Relaxed crystal structures

Ni21InB20 (Pm-3m), relaxed in r2SCAN:
{"group": "Pm-3m", "cell": {"a": 7.114}, "sites": [["Ni", "3c", 0, 0.5, 0.5], ["Ni", "6e", 0.2677, 0, 0], ["Ni", "12j", 0.5, 0.2102, 0.2102], ["In", "1b", 0.5, 0.5, 0.5], ["B", "8g", 0.2072, 0.2072, 0.2072], ["B", "12i", 0, 0.3017, 0.3017]]}

Co2Ni2BeSi3 (Pn-3m), relaxed in r2SCAN:
{"group": "Pn-3m", "origin": 1, "cell": {"a": 5.46}, "sites": [["Be", "2a", 0, 0, 0], ["Ni", "4b", 0.25, 0.25, 0.25], ["Co", "4c", 0.75, 0.75, 0.75], ["Si", "6d", 0, 0.5, 0.5]]}

Ni2Cu2Be3Si (Pn-3m), relaxed in r2SCAN:
{"group": "Pn-3m", "origin": 1, "cell": {"a": 5.381}, "sites": [["Si", "2a", 0, 0, 0], ["Ni", "4b", 0.25, 0.25, 0.25], ["Cu", "4c", 0.75, 0.75, 0.75], ["Be", "6d", 0, 0.5, 0.5]]}

Ni2BeSi (Pmn21), relaxed in r2SCAN:
{"group": "Pmn2_1", "cell": {"a": 3.835, "b": 4.398, "c": 4.694}, "sites": [["Ni", "2a", 0, 0.8725, 0.188], ["Ni", "2a", 0, 0.3709, 0.4335], ["Si", "2a", 0, 0.8293, 0.6877], ["Be", "2a", 0, 0.3441, 0.9341]]}
